Relaxed structures from a DFT study of the etch step *SnF + HF(g) → *SnF-F + H (on 1 O) (HF splitting its H-F bond) on fluorinated rutile SnO2(110), with 4.7 terminal F and 4.7 bridging F per nm²

They can include metastable forms, forms that only their symmetry keeps from distorting, and reference structures, such as a clean host or a free molecule. Many lattices were held, and may come from another functional. Learned potentials proposed many of the starting structures, and made any amorphous part.

A slab (24 F, 84 O and 48 Sn atoms), relaxed in r2SCAN+rVV10 with the first 78 atoms held:
156
Lattice="11.7086 0 0 4.0184 10.9974 0 0 0 30" pbc="T T F"
F 2.622 1.834 6.001
F 5.241 3.667 6.001
F 7.865 5.499 6.001
F 10.487 7.33 6.001
F 13.108 9.16 6
F 4.019 10.996 6
F 7.162 0.92 6.77
F 9.783 2.751 6.77
F 12.404 4.586 6.769
F 3.317 6.419 6.77
F 5.939 8.251 6.77
F 8.559 10.085 6.769
Sn 11.705 0.003 7.896
Sn 2.618 1.837 7.897
Sn 5.239 3.67 7.898
Sn 7.86 5.502 7.898
Sn 10.481 7.336 7.897
Sn 13.102 9.168 7.897
O 9.626 0.187 8.003
O 4.697 1.655 8.011
O 12.247 2.02 8.004
O 7.318 3.487 8.01
O 3.159 3.853 8.006
O 9.939 5.321 8.011
O 5.781 5.686 8.006
O 12.56 7.154 8.012
O 8.402 7.519 8.005
O 3.473 8.987 8.01
O 11.023 9.352 8.005
O 6.094 10.82 8.011
Sn 5.851 0.004 8.1
Sn 8.472 1.837 8.101
Sn 11.093 3.67 8.098
Sn 13.714 5.503 8.1
Sn 4.627 7.336 8.1
Sn 7.248 9.169 8.099
O 7.161 0.921 9.353
O 9.782 2.755 9.352
O 12.402 4.587 9.352
O 3.316 6.42 9.352
O 5.937 8.254 9.352
O 8.558 10.087 9.352
O 11.704 0.006 9.982
O 2.617 1.838 9.983
O 5.239 3.671 9.983
O 7.86 5.503 9.983
O 10.481 7.336 9.983
O 13.102 9.17 9.983
Sn 1.308 0.92 11.277
Sn 3.929 2.753 11.277
Sn 6.55 4.586 11.278
Sn 9.171 6.419 11.278
Sn 11.792 8.252 11.277
Sn 14.413 10.085 11.277
O 9.217 0.772 11.363
Sn 7.162 0.921 11.416
O 5.106 1.071 11.364
O 11.839 2.604 11.364
Sn 9.783 2.753 11.415
O 7.727 2.903 11.363
O 2.751 4.437 11.364
Sn 12.404 4.586 11.414
O 10.348 4.736 11.364
O 5.373 6.27 11.362
Sn 3.317 6.42 11.415
O 12.969 6.569 11.362
O 7.994 8.103 11.363
Sn 5.938 8.252 11.415
O 3.882 8.402 11.363
O 10.614 9.936 11.362
Sn 8.559 10.085 11.415
O 6.503 10.235 11.362
O 11.706 0.004 12.594
O 2.618 1.837 12.595
O 5.239 3.671 12.595
O 7.86 5.504 12.595
O 10.482 7.336 12.595
O 13.102 9.169 12.594
O 7.16 0.924 13.461
O 9.781 2.757 13.461
O 12.403 4.59 13.461
O 3.316 6.423 13.461
O 5.936 8.256 13.461
O 8.558 10.088 13.461
Sn 11.704 0.009 14.636
Sn 2.616 1.841 14.636
Sn 5.238 3.674 14.637
Sn 7.858 5.507 14.637
Sn 10.48 7.34 14.636
Sn 13.101 9.173 14.636
O 9.647 0.158 14.69
O 4.672 1.692 14.692
O 12.269 1.991 14.69
O 7.293 3.525 14.691
O 3.181 3.824 14.691
O 9.914 5.358 14.692
O 5.802 5.657 14.69
O 12.536 7.191 14.691
O 8.424 7.49 14.691
O 3.448 9.024 14.691
O 11.045 9.323 14.69
O 6.069 10.856 14.691
Sn 5.849 0.009 14.785
Sn 8.47 1.842 14.785
Sn 11.091 3.675 14.785
Sn 13.713 5.507 14.784
Sn 4.625 7.34 14.785
Sn 7.246 9.173 14.785
O 7.159 0.927 16.085
O 9.78 2.759 16.086
O 12.401 4.592 16.085
O 3.314 6.425 16.085
O 5.935 8.258 16.086
O 8.556 10.091 16.085
O 11.703 0.012 16.704
O 2.615 1.844 16.704
O 5.237 3.677 16.705
O 7.857 5.51 16.705
O 10.479 7.343 16.705
O 13.1 9.175 16.704
Sn 1.304 0.928 17.962
Sn 3.926 2.761 17.961
Sn 6.546 4.594 17.963
Sn 9.168 6.427 17.961
Sn 11.789 8.26 17.963
Sn 14.41 10.093 17.961
O 9.237 0.746 18.063
O 5.08 1.111 18.063
O 11.859 2.579 18.063
O 7.701 2.944 18.065
O 2.771 4.412 18.062
O 10.322 4.777 18.064
O 5.392 6.245 18.064
O 12.943 6.609 18.063
O 8.014 8.078 18.064
O 3.856 8.443 18.064
O 10.635 9.911 18.063
O 6.477 10.275 18.064
Sn 7.158 0.929 18.18
Sn 9.78 2.761 18.18
Sn 12.401 4.594 18.179
Sn 3.313 6.427 18.179
Sn 5.935 8.26 18.181
Sn 8.556 10.093 18.179
F 11.702 0.013 19.299
F 2.615 1.845 19.299
F 5.236 3.678 19.3
F 7.857 5.512 19.3
F 10.479 7.344 19.299
F 13.1 9.177 19.299
F 7.162 0.931 20.084
F 9.785 2.763 20.084
F 12.407 4.597 20.084
F 3.316 6.429 20.084
F 5.939 8.262 20.085
F 8.562 10.096 20.084

A slab (25 F, 1 H, 84 O and 48 Sn atoms), relaxed in r2SCAN+rVV10 with the first 78 atoms held:
158
Lattice="11.7086 0 0 4.0184 10.9974 0 0 0 30" pbc="T T F"
F 2.622 1.834 6.001
F 5.241 3.667 6.001
F 7.865 5.499 6.001
F 10.487 7.33 6.001
F 13.108 9.16 6
F 4.019 10.996 6
F 7.162 0.92 6.77
F 9.783 2.751 6.77
F 12.404 4.586 6.769
F 3.317 6.419 6.77
F 5.939 8.251 6.77
F 8.559 10.085 6.769
Sn 11.705 0.003 7.896
Sn 2.618 1.837 7.897
Sn 5.239 3.67 7.898
Sn 7.86 5.502 7.898
Sn 10.481 7.336 7.897
Sn 13.102 9.168 7.897
O 9.626 0.187 8.003
O 4.697 1.655 8.011
O 12.247 2.02 8.004
O 7.318 3.487 8.01
O 3.159 3.853 8.006
O 9.939 5.321 8.011
O 5.781 5.686 8.006
O 12.56 7.154 8.012
O 8.402 7.519 8.005
O 3.473 8.987 8.01
O 11.023 9.352 8.005
O 6.094 10.82 8.011
Sn 5.851 0.004 8.1
Sn 8.472 1.837 8.101
Sn 11.093 3.67 8.098
Sn 13.714 5.503 8.1
Sn 4.627 7.336 8.1
Sn 7.248 9.169 8.099
O 7.161 0.921 9.353
O 9.782 2.755 9.352
O 12.402 4.587 9.352
O 3.316 6.42 9.352
O 5.937 8.254 9.352
O 8.558 10.087 9.352
O 11.704 0.006 9.982
O 2.617 1.838 9.983
O 5.239 3.671 9.983
O 7.86 5.503 9.983
O 10.481 7.336 9.983
O 13.102 9.17 9.983
Sn 1.308 0.92 11.277
Sn 3.929 2.753 11.277
Sn 6.55 4.586 11.278
Sn 9.171 6.419 11.278
Sn 11.792 8.252 11.277
Sn 14.413 10.085 11.277
O 9.217 0.772 11.363
Sn 7.162 0.921 11.416
O 5.106 1.071 11.364
O 11.839 2.604 11.364
Sn 9.783 2.753 11.415
O 7.727 2.903 11.363
O 2.751 4.437 11.364
Sn 12.404 4.586 11.414
O 10.348 4.736 11.364
O 5.373 6.27 11.362
Sn 3.317 6.42 11.415
O 12.969 6.569 11.362
O 7.994 8.103 11.363
Sn 5.938 8.252 11.415
O 3.882 8.402 11.363
O 10.614 9.936 11.362
Sn 8.559 10.085 11.415
O 6.503 10.235 11.362
O 11.706 0.004 12.594
O 2.618 1.837 12.595
O 5.239 3.671 12.595
O 7.86 5.504 12.595
O 10.482 7.336 12.595
O 13.102 9.169 12.594
O 5.911 8.248 13.442
O 8.566 10.105 13.442
O 7.154 0.924 13.47
O 9.775 2.768 13.47
O 12.397 4.594 13.46
O 3.309 6.435 13.46
Sn 11.711 0.012 14.624
Sn 7.862 5.497 14.634
Sn 10.473 7.353 14.637
O 8.417 7.468 14.645
Sn 13.1 9.18 14.63
O 9.656 0.163 14.671
O 4.673 1.687 14.675
Sn 2.619 1.859 14.663
O 12.265 1.998 14.683
O 7.292 3.52 14.71
Sn 5.235 3.666 14.661
O 3.188 3.837 14.671
O 9.921 5.357 14.715
O 5.802 5.647 14.71
O 12.531 7.198 14.704
O 3.448 9.027 14.717
Sn 7.241 9.162 14.711
O 11.053 9.332 14.672
O 6.077 10.87 14.708
Sn 5.851 0.014 14.816
Sn 8.467 1.835 14.78
Sn 11.092 3.676 14.788
Sn 13.705 5.51 14.776
Sn 4.621 7.331 14.794
O 5.943 8.287 16.034
O 8.604 9.918 16.002
O 7.219 0.909 16.12
O 9.781 2.732 16.105
O 12.398 4.597 16.086
O 3.3 6.413 16.075
O 11.662 0.08 16.69
O 2.579 1.972 16.733
O 7.888 5.505 16.707
O 10.474 7.393 16.71
O 13.08 9.245 16.704
O 5.253 3.647 16.76
O 4.926 0.985 17.505
Sn 1.306 0.981 17.928
O 5.409 6.343 17.899
Sn 14.469 10.052 17.925
Sn 6.53 4.666 17.965
Sn 9.176 6.46 17.957
Sn 11.79 8.311 17.974
O 3.856 8.422 18
O 6.448 10.292 17.961
O 11.831 2.614 18.108
Sn 3.996 2.744 18.116
O 7.676 2.958 18.088
O 2.764 4.398 18.089
O 10.333 4.824 18.064
O 12.951 6.644 18.051
O 7.993 8.075 18.091
Sn 5.915 8.3 18.125
O 10.608 9.954 18.087
Sn 8.514 10.056 18.061
Sn 6.844 1.059 18.215
Sn 9.765 2.856 18.164
Sn 12.421 4.62 18.179
Sn 3.339 6.392 18.165
O 9.33 0.75 18.294
H 9.001 0.692 19.255
F 2.608 1.809 19.331
F 5.052 4.3 19.292
F 7.87 5.539 19.299
F 10.477 7.38 19.304
F 13.142 9.204 19.296
F 4.07 10.974 19.272
F 5.471 2.075 19.511
F 8.553 10.364 19.949
F 7.641 0.699 19.973
F 5.916 8.325 20.032
F 9.712 2.77 20.073
F 12.363 4.661 20.086
F 3.338 6.527 20.063

A slab (25 F, 1 H, 84 O and 48 Sn atoms), relaxed in r2SCAN+rVV10 with the first 78 atoms held:
158
Lattice="11.7086 0 0 4.0184 10.9974 0 0 0 30" pbc="T T F"
F 2.622 1.834 6.001
F 5.241 3.667 6.001
F 7.865 5.499 6.001
F 10.487 7.33 6.001
F 13.108 9.16 6
F 4.019 10.996 6
F 7.162 0.92 6.77
F 9.783 2.751 6.77
F 12.404 4.586 6.769
F 3.317 6.419 6.77
F 5.939 8.251 6.77
F 8.559 10.085 6.769
Sn 11.705 0.003 7.896
Sn 2.618 1.837 7.897
Sn 5.239 3.67 7.898
Sn 7.86 5.502 7.898
Sn 10.481 7.336 7.897
Sn 13.102 9.168 7.897
O 9.626 0.187 8.003
O 4.697 1.655 8.011
O 12.247 2.02 8.004
O 7.318 3.487 8.01
O 3.159 3.853 8.006
O 9.939 5.321 8.011
O 5.781 5.686 8.006
O 12.56 7.154 8.012
O 8.402 7.519 8.005
O 3.473 8.987 8.01
O 11.023 9.352 8.005
O 6.094 10.82 8.011
Sn 5.851 0.004 8.1
Sn 8.472 1.837 8.101
Sn 11.093 3.67 8.098
Sn 13.714 5.503 8.1
Sn 4.627 7.336 8.1
Sn 7.248 9.169 8.099
O 7.161 0.921 9.353
O 9.782 2.755 9.352
O 12.402 4.587 9.352
O 3.316 6.42 9.352
O 5.937 8.254 9.352
O 8.558 10.087 9.352
O 11.704 0.006 9.982
O 2.617 1.838 9.983
O 5.239 3.671 9.983
O 7.86 5.503 9.983
O 10.481 7.336 9.983
O 13.102 9.17 9.983
Sn 1.308 0.92 11.277
Sn 3.929 2.753 11.277
Sn 6.55 4.586 11.278
Sn 9.171 6.419 11.278
Sn 11.792 8.252 11.277
Sn 14.413 10.085 11.277
O 9.217 0.772 11.363
Sn 7.162 0.921 11.416
O 5.106 1.071 11.364
O 11.839 2.604 11.364
Sn 9.783 2.753 11.415
O 7.727 2.903 11.363
O 2.751 4.437 11.364
Sn 12.404 4.586 11.414
O 10.348 4.736 11.364
O 5.373 6.27 11.362
Sn 3.317 6.42 11.415
O 12.969 6.569 11.362
O 7.994 8.103 11.363
Sn 5.938 8.252 11.415
O 3.882 8.402 11.363
O 10.614 9.936 11.362
Sn 8.559 10.085 11.415
O 6.503 10.235 11.362
O 11.706 0.004 12.594
O 2.618 1.837 12.595
O 5.239 3.671 12.595
O 7.86 5.504 12.595
O 10.482 7.336 12.595
O 13.102 9.169 12.594
O 7.163 0.92 13.454
O 9.787 2.755 13.456
O 12.407 4.588 13.458
O 3.316 6.421 13.46
O 5.938 8.255 13.461
O 8.555 10.083 13.458
Sn 11.706 0.005 14.635
Sn 2.619 1.837 14.63
Sn 5.245 3.674 14.645
Sn 7.856 5.501 14.648
Sn 10.483 7.336 14.633
Sn 13.103 9.168 14.635
O 9.65 0.153 14.688
O 4.677 1.69 14.694
O 12.272 1.988 14.685
O 7.3 3.518 14.678
O 3.187 3.82 14.701
O 9.914 5.354 14.699
O 5.804 5.656 14.68
O 12.538 7.186 14.689
O 8.425 7.484 14.701
O 3.45 9.02 14.692
O 11.047 9.319 14.685
O 6.072 10.851 14.688
Sn 5.85 0.003 14.768
Sn 8.475 1.838 14.771
Sn 11.096 3.672 14.777
Sn 13.718 5.504 14.784
Sn 4.628 7.337 14.781
Sn 7.247 9.168 14.788
O 7.164 0.915 16.063
O 9.787 2.749 16.071
O 12.398 4.595 16.076
O 3.32 6.424 16.081
O 5.937 8.25 16.085
O 8.565 10.09 16.079
O 11.706 0.006 16.701
O 2.618 1.825 16.692
O 5.266 3.684 16.716
O 7.841 5.49 16.72
O 10.486 7.349 16.7
O 13.098 9.169 16.703
Sn 3.924 2.76 17.924
Sn 9.169 6.425 17.938
O 9.233 0.73 18.045
Sn 1.308 0.921 17.962
O 11.868 2.574 18.037
O 7.714 2.929 18.032
O 2.762 4.41 18.03
Sn 6.557 4.58 18.049
O 8.021 8.086 18.049
Sn 11.794 8.254 17.968
Sn 14.416 10.081 17.952
Sn 7.164 0.922 18.139
O 5.093 1.109 18.054
O 10.321 4.766 18.059
O 5.399 6.236 18.09
O 12.945 6.606 18.057
O 3.862 8.433 18.058
O 10.647 9.915 18.087
O 6.48 10.271 18.058
Sn 9.792 2.75 18.155
Sn 12.401 4.592 18.168
Sn 3.318 6.416 18.173
Sn 5.942 8.251 18.18
Sn 8.557 10.094 18.169
F 11.698 0.008 19.294
F 2.624 1.844 19.281
F 5.151 3.681 19.293
F 7.879 5.576 19.304
F 10.478 7.338 19.29
F 13.107 9.174 19.301
F 7.188 1.025 20.075
F 9.83 2.662 20.058
F 12.403 4.58 20.071
F 3.295 6.427 20.077
F 5.944 8.288 20.084
F 8.577 10.116 20.074
H 7.32 2.599 20.747
F 7.225 3.533 20.8

A slab (25 F, 1 H, 84 O and 48 Sn atoms), relaxed in r2SCAN+rVV10 with the first 78 atoms held:
158
Lattice="11.7086 0 0 4.0184 10.9974 0 0 0 30" pbc="T T F"
F 2.622 1.834 6.001
F 5.241 3.667 6.001
F 7.865 5.499 6.001
F 10.487 7.33 6.001
F 13.108 9.16 6
F 4.019 10.996 6
F 7.162 0.92 6.77
F 9.783 2.751 6.77
F 12.404 4.586 6.769
F 3.317 6.419 6.77
F 5.939 8.251 6.77
F 8.559 10.085 6.769
Sn 11.705 0.003 7.896
Sn 2.618 1.837 7.897
Sn 5.239 3.67 7.898
Sn 7.86 5.502 7.898
Sn 10.481 7.336 7.897
Sn 13.102 9.168 7.897
O 9.626 0.187 8.003
O 4.697 1.655 8.011
O 12.247 2.02 8.004
O 7.318 3.487 8.01
O 3.159 3.853 8.006
O 9.939 5.321 8.011
O 5.781 5.686 8.006
O 12.56 7.154 8.012
O 8.402 7.519 8.005
O 3.473 8.987 8.01
O 11.023 9.352 8.005
O 6.094 10.82 8.011
Sn 5.851 0.004 8.1
Sn 8.472 1.837 8.101
Sn 11.093 3.67 8.098
Sn 13.714 5.503 8.1
Sn 4.627 7.336 8.1
Sn 7.248 9.169 8.099
O 7.161 0.921 9.353
O 9.782 2.755 9.352
O 12.402 4.587 9.352
O 3.316 6.42 9.352
O 5.937 8.254 9.352
O 8.558 10.087 9.352
O 11.704 0.006 9.982
O 2.617 1.838 9.983
O 5.239 3.671 9.983
O 7.86 5.503 9.983
O 10.481 7.336 9.983
O 13.102 9.17 9.983
Sn 1.308 0.92 11.277
Sn 3.929 2.753 11.277
Sn 6.55 4.586 11.278
Sn 9.171 6.419 11.278
Sn 11.792 8.252 11.277
Sn 14.413 10.085 11.277
O 9.217 0.772 11.363
Sn 7.162 0.921 11.416
O 5.106 1.071 11.364
O 11.839 2.604 11.364
Sn 9.783 2.753 11.415
O 7.727 2.903 11.363
O 2.751 4.437 11.364
Sn 12.404 4.586 11.414
O 10.348 4.736 11.364
O 5.373 6.27 11.362
Sn 3.317 6.42 11.415
O 12.969 6.569 11.362
O 7.994 8.103 11.363
Sn 5.938 8.252 11.415
O 3.882 8.402 11.363
O 10.614 9.936 11.362
Sn 8.559 10.085 11.415
O 6.503 10.235 11.362
O 11.706 0.004 12.594
O 2.618 1.837 12.595
O 5.239 3.671 12.595
O 7.86 5.504 12.595
O 10.482 7.336 12.595
O 13.102 9.169 12.594
O 7.161 0.918 13.456
O 9.785 2.754 13.455
O 12.409 4.591 13.459
O 3.315 6.422 13.462
O 5.938 8.255 13.461
O 8.557 10.084 13.459
Sn 11.707 0.006 14.635
Sn 2.619 1.837 14.634
Sn 5.244 3.673 14.646
Sn 7.856 5.501 14.643
Sn 10.483 7.336 14.631
Sn 13.104 9.169 14.635
O 9.651 0.154 14.688
O 4.676 1.691 14.699
O 12.272 1.989 14.685
O 7.298 3.517 14.678
O 3.186 3.82 14.7
O 9.915 5.354 14.695
O 5.803 5.655 14.68
O 12.54 7.186 14.689
O 8.426 7.484 14.702
O 3.451 9.021 14.694
O 11.047 9.319 14.686
O 6.072 10.853 14.69
Sn 5.85 0.003 14.777
Sn 8.473 1.837 14.772
Sn 11.097 3.674 14.771
Sn 13.718 5.504 14.789
Sn 4.628 7.337 14.784
Sn 7.247 9.168 14.787
O 7.168 0.917 16.073
O 9.79 2.751 16.065
O 12.402 4.583 16.083
O 3.321 6.42 16.087
O 5.936 8.251 16.085
O 8.557 10.095 16.078
O 11.709 0.012 16.704
O 2.607 1.841 16.701
O 5.259 3.687 16.719
O 7.843 5.484 16.713
O 10.496 7.336 16.693
O 13.102 9.171 16.703
Sn 3.928 2.759 17.94
Sn 9.17 6.429 17.923
O 9.254 0.746 18.05
Sn 1.308 0.921 17.968
O 7.711 2.928 18.035
Sn 6.557 4.58 18.041
O 8.019 8.086 18.034
Sn 11.795 8.254 17.966
O 10.637 9.901 18.045
Sn 14.419 10.083 17.954
O 5.09 1.107 18.059
O 11.851 2.57 18.094
Sn 9.784 2.756 18.142
O 2.762 4.408 18.055
O 10.32 4.764 18.054
O 5.399 6.236 18.091
O 12.947 6.605 18.061
O 3.864 8.434 18.061
O 6.48 10.272 18.06
Sn 7.166 0.914 18.158
Sn 12.401 4.594 18.176
Sn 3.32 6.417 18.181
Sn 5.944 8.252 18.181
Sn 8.559 10.092 18.17
F 11.704 0.002 19.301
F 2.623 1.841 19.291
F 5.173 3.678 19.302
F 7.884 5.591 19.289
F 10.477 7.33 19.284
F 13.108 9.174 19.296
F 7.237 0.862 20.062
F 9.68 2.78 20.077
F 12.372 4.591 20.081
F 3.292 6.434 20.085
F 5.947 8.282 20.085
F 8.57 10.088 20.075
H 8.152 3.204 20.759
F 7.309 3.617 20.81

A slab (25 F, 1 H, 84 O and 48 Sn atoms), relaxed in r2SCAN+rVV10 with the first 78 atoms held:
158
Lattice="11.7086 0 0 4.0184 10.9974 0 0 0 30" pbc="T T F"
F 2.622 1.834 6.001
F 5.241 3.667 6.001
F 7.865 5.499 6.001
F 10.487 7.33 6.001
F 13.108 9.16 6
F 4.019 10.996 6
F 7.162 0.92 6.77
F 9.783 2.751 6.77
F 12.404 4.586 6.769
F 3.317 6.419 6.77
F 5.939 8.251 6.77
F 8.559 10.085 6.769
Sn 11.705 0.003 7.896
Sn 2.618 1.837 7.897
Sn 5.239 3.67 7.898
Sn 7.86 5.502 7.898
Sn 10.481 7.336 7.897
Sn 13.102 9.168 7.897
O 9.626 0.187 8.003
O 4.697 1.655 8.011
O 12.247 2.02 8.004
O 7.318 3.487 8.01
O 3.159 3.853 8.006
O 9.939 5.321 8.011
O 5.781 5.686 8.006
O 12.56 7.154 8.012
O 8.402 7.519 8.005
O 3.473 8.987 8.01
O 11.023 9.352 8.005
O 6.094 10.82 8.011
Sn 5.851 0.004 8.1
Sn 8.472 1.837 8.101
Sn 11.093 3.67 8.098
Sn 13.714 5.503 8.1
Sn 4.627 7.336 8.1
Sn 7.248 9.169 8.099
O 7.161 0.921 9.353
O 9.782 2.755 9.352
O 12.402 4.587 9.352
O 3.316 6.42 9.352
O 5.937 8.254 9.352
O 8.558 10.087 9.352
O 11.704 0.006 9.982
O 2.617 1.838 9.983
O 5.239 3.671 9.983
O 7.86 5.503 9.983
O 10.481 7.336 9.983
O 13.102 9.17 9.983
Sn 1.308 0.92 11.277
Sn 3.929 2.753 11.277
Sn 6.55 4.586 11.278
Sn 9.171 6.419 11.278
Sn 11.792 8.252 11.277
Sn 14.413 10.085 11.277
O 9.217 0.772 11.363
Sn 7.162 0.921 11.416
O 5.106 1.071 11.364
O 11.839 2.604 11.364
Sn 9.783 2.753 11.415
O 7.727 2.903 11.363
O 2.751 4.437 11.364
Sn 12.404 4.586 11.414
O 10.348 4.736 11.364
O 5.373 6.27 11.362
Sn 3.317 6.42 11.415
O 12.969 6.569 11.362
O 7.994 8.103 11.363
Sn 5.938 8.252 11.415
O 3.882 8.402 11.363
O 10.614 9.936 11.362
Sn 8.559 10.085 11.415
O 6.503 10.235 11.362
O 11.706 0.004 12.594
O 2.618 1.837 12.595
O 5.239 3.671 12.595
O 7.86 5.504 12.595
O 10.482 7.336 12.595
O 13.102 9.169 12.594
O 9.762 2.757 13.443
O 12.418 4.612 13.442
O 7.162 0.932 13.469
O 3.304 6.434 13.459
O 5.933 8.264 13.459
O 8.548 10.1 13.469
Sn 11.692 0.021 14.635
Sn 2.623 1.837 14.633
O 12.29 1.992 14.644
Sn 10.473 7.336 14.625
Sn 13.093 9.177 14.63
O 9.634 0.156 14.672
O 4.676 1.693 14.711
O 7.296 3.524 14.676
Sn 5.245 3.675 14.66
Sn 11.102 3.678 14.711
O 3.189 3.823 14.71
O 9.897 5.357 14.71
Sn 7.839 5.513 14.664
O 5.786 5.657 14.67
O 12.531 7.194 14.72
O 8.417 7.497 14.683
O 3.441 9.032 14.704
O 11.036 9.319 14.67
O 6.066 10.852 14.716
Sn 5.856 0.012 14.776
Sn 8.464 1.844 14.817
Sn 2.012 5.51 14.794
Sn 4.623 7.35 14.774
Sn 7.243 9.175 14.786
O 9.925 2.659 16.003
O 12.37 4.598 16.036
O 7.153 0.867 16.119
O 3.328 6.439 16.074
O 5.93 8.266 16.083
O 8.58 10.084 16.101
O 11.654 0.038 16.708
O 2.605 1.82 16.706
O 7.748 5.59 16.735
O 10.425 7.408 16.691
O 13.039 9.222 16.703
O 5.256 3.657 16.76
O 7.867 3.048 17.505
O 2.67 4.436 17.899
Sn 9.115 6.449 17.929
Sn 11.804 8.197 17.925
Sn 1.266 0.938 17.955
Sn 3.86 2.808 17.963
O 10.313 4.814 17.964
O 12.959 6.608 18
O 3.817 8.453 18.047
Sn 14.358 10.116 17.972
O 9.201 0.79 18.085
O 5.07 1.145 18.083
O 11.864 2.603 18.095
Sn 9.824 2.792 18.062
Sn 6.535 4.526 18.117
Sn 12.366 4.631 18.126
O 5.405 6.252 18.087
O 7.988 8.121 18.104
O 6.425 10.286 18.059
Sn 7.139 1.272 18.215
Sn 3.334 6.398 18.163
Sn 5.9 8.255 18.174
Sn 8.468 10.146 18.157
O 10.597 9.832 18.29
F 11.665 0.031 19.302
F 2.582 1.846 19.297
F 4.71 4.07 19.292
F 7.891 5.51 19.333
F 10.489 7.286 19.273
F 13.056 9.154 19.295
H 10.759 10.117 19.254
F 6.655 2.912 19.511
F 9.518 2.862 19.949
F 7.205 0.404 19.973
F 12.35 4.647 20.034
F 3.215 6.454 20.061
F 5.895 8.327 20.081
F 8.575 10.169 20.065
